Relaxed structures: Fm-3m NaF(100) on Fm-3m Rb2PbCl6(100)

5 cells of NaF(100) on 1 of Rb2PbCl6(100), with [031] along [011]; the film is strained by −0.2% and −0.2% in the plane and +0.3% along its normal. The learned potential PET-MAD placed the film on the substrate, for up to three pairs of terminations. DFT then relaxed up to 6 Å on each side of the interface, with the rest of the substrate held and the rest of the film rigid, and the same atoms of each slab alone.

The interface (30 Cl, 40 F, 40 Na, 5 Pb and 10 Rb atoms), relaxed in r2SCAN+rVV10:
125
Lattice="7.1708 0 0 0 7.1708 0 0 0 57.6" pbc="T T F"
Cl 7.168 7.163 6.735
Rb 7.162 3.581 7.275
Cl 1.781 1.792 9.33
Cl 5.391 1.794 9.338
Cl 1.781 5.362 9.333
Cl 5.391 5.365 9.342
Pb 0.002 7.164 9.295
Cl 0.008 7.168 11.838
Rb 0.004 3.58 11.939
Cl 3.583 3.583 11.897
Rb 3.591 7.167 11.854
Cl 1.794 1.794 14.439
Cl 5.377 1.794 14.439
Pb 3.585 3.585 14.439
Cl 1.794 5.377 14.439
Cl 5.377 5.377 14.439
Cl 0 0 16.976
Rb 3.585 0 16.974
Rb 0 3.585 16.974
Cl 3.585 3.585 16.972
Pb 0 0 19.509
Cl 1.791 1.791 19.509
Cl 5.379 1.791 19.509
Cl 1.791 5.379 19.509
Cl 5.379 5.379 19.509
Cl 0 0 22.042
Rb 3.585 0 22.044
Rb 0 3.585 22.044
Cl 3.585 3.585 22.046
Cl 1.794 1.794 24.579
Cl 5.377 1.794 24.579
Pb 3.585 3.585 24.579
Cl 1.794 5.377 24.579
Cl 5.377 5.377 24.579
Rb 3.584 0.012 27.141
Cl 7.14 0.017 27.117
Cl 3.595 3.596 27.111
Rb 7.166 3.604 27.073
Cl 1.785 1.835 29.584
Cl 5.393 1.834 29.647
Cl 1.789 5.407 29.607
Pb 0.003 0.035 29.653
Cl 5.392 5.404 29.66
Rb 0.048 3.626 31.758
Cl 0.05 0.062 32.216
F 0.039 3.74 34.603
Na 3.622 0.163 34.808
Na 6.489 1.533 34.823
F 4.367 2.326 34.828
F 2.883 5.173 34.834
Na 0.756 5.955 34.808
F 1.496 0.921 34.921
Na 2.221 3.025 34.876
Na 5.031 4.479 34.87
F 5.748 6.583 34.936
F 3.622 0.169 37.142
F 6.497 1.616 37.123
Na 4.339 2.308 37.128
F 2.184 3.049 37.134
Na 0.038 3.753 37.1
F 5.063 4.456 37.134
Na 2.908 5.199 37.128
F 0.751 5.89 37.119
Na 1.474 0.881 37.153
Na 5.772 6.624 37.159
Na 3.623 0.17 39.43
F 1.469 0.886 39.429
Na 6.491 1.609 39.423
F 4.338 2.32 39.424
Na 2.188 3.041 39.424
F 0.038 3.756 39.415
Na 5.058 4.469 39.424
F 2.908 5.191 39.423
Na 0.755 5.902 39.422
F 5.776 6.625 39.431
F 3.623 0.17 41.717
Na 1.472 0.887 41.717
F 6.491 1.604 41.717
Na 4.34 2.321 41.717
F 2.189 3.038 41.717
Na 0.037 3.756 41.717
F 5.057 4.473 41.717
Na 2.906 5.19 41.717
F 0.754 5.907 41.717
Na 5.774 6.624 41.717
Na 3.623 0.17 43.997
F 1.472 0.887 43.997
Na 6.491 1.604 43.997
F 4.34 2.321 43.997
Na 2.189 3.038 43.997
F 0.037 3.756 43.997
Na 5.057 4.473 43.997
F 2.906 5.19 43.997
Na 0.754 5.907 43.997
F 5.774 6.624 43.997
F 3.623 0.17 46.278
Na 1.472 0.887 46.278
F 6.491 1.604 46.278
Na 4.34 2.321 46.278
F 2.189 3.038 46.278
Na 0.037 3.756 46.278
F 5.057 4.473 46.278
Na 2.906 5.19 46.278
F 0.754 5.907 46.278
Na 5.774 6.624 46.278
Na 3.629 0.174 48.574
F 1.478 0.892 48.568
Na 6.497 1.608 48.574
F 4.346 2.326 48.568
Na 2.195 3.042 48.574
F 0.044 3.76 48.568
Na 5.063 4.476 48.574
F 2.912 5.194 48.568
Na 0.76 5.91 48.574
F 5.78 6.628 48.568
Na 1.472 0.886 50.85
Na 4.341 2.32 50.85
Na 0.038 3.755 50.85
Na 2.906 5.189 50.85
Na 5.775 6.623 50.85
F 3.624 0.17 50.886
F 6.492 1.604 50.886
F 2.19 3.039 50.886
F 5.058 4.473 50.886
F 0.756 5.907 50.886

The strained slab of Fm-3m NaF(100) alone (40 F and 40 Na atoms), relaxed in r2SCAN+rVV10:
80
Lattice="7.1708 0 0 0 7.1708 0 0 0 30.24" pbc="T T F"
Na 3.618 0.177 7.119
F 1.467 0.894 7.102
Na 6.488 1.611 7.118
F 4.335 2.329 7.103
Na 2.184 3.045 7.119
F 0.033 3.762 7.101
Na 5.053 4.479 7.116
F 2.9 5.196 7.102
Na 0.75 5.914 7.118
F 5.769 6.631 7.101
F 3.617 0.178 9.405
Na 1.466 0.895 9.404
F 6.485 1.612 9.405
Na 4.334 2.329 9.401
F 2.182 3.046 9.405
Na 0.031 3.763 9.399
F 5.051 4.481 9.404
Na 2.899 5.197 9.4
F 0.749 5.915 9.404
Na 5.768 6.631 9.402
Na 3.618 0.179 11.697
F 1.467 0.896 11.697
Na 6.486 1.613 11.697
F 4.335 2.33 11.696
Na 2.183 3.047 11.697
F 0.032 3.764 11.695
Na 5.052 4.481 11.695
F 2.901 5.199 11.696
Na 0.75 5.915 11.696
F 5.769 6.633 11.697
F 3.618 0.18 13.988
Na 1.467 0.897 13.988
F 6.486 1.614 13.988
Na 4.335 2.331 13.988
F 2.184 3.048 13.988
Na 0.033 3.765 13.988
F 5.052 4.482 13.988
Na 2.901 5.199 13.988
F 0.75 5.916 13.988
Na 5.769 6.633 13.988
Na 3.618 0.18 16.268
F 1.467 0.897 16.268
Na 6.486 1.614 16.268
F 4.335 2.331 16.268
Na 2.184 3.048 16.268
F 0.033 3.765 16.268
Na 5.052 4.482 16.268
F 2.901 5.199 16.268
Na 0.75 5.916 16.268
F 5.769 6.633 16.268
F 3.618 0.18 18.549
Na 1.467 0.897 18.549
F 6.486 1.614 18.549
Na 4.335 2.331 18.549
F 2.184 3.048 18.549
Na 0.033 3.765 18.549
F 5.052 4.482 18.549
Na 2.901 5.199 18.549
F 0.75 5.916 18.549
Na 5.769 6.633 18.549
Na 3.624 0.183 20.845
F 1.473 0.901 20.838
Na 6.492 1.617 20.845
F 4.341 2.335 20.838
Na 2.19 3.052 20.845
F 0.039 3.769 20.838
Na 5.058 4.486 20.845
F 2.907 5.203 20.838
Na 0.756 5.92 20.845
F 5.776 6.638 20.838
Na 1.467 0.895 23.121
Na 4.336 2.33 23.121
Na 0.033 3.764 23.121
Na 2.902 5.198 23.121
Na 5.77 6.632 23.121
F 3.619 0.18 23.157
F 6.487 1.614 23.157
F 2.185 3.048 23.157
F 5.053 4.482 23.157
F 0.751 5.916 23.157
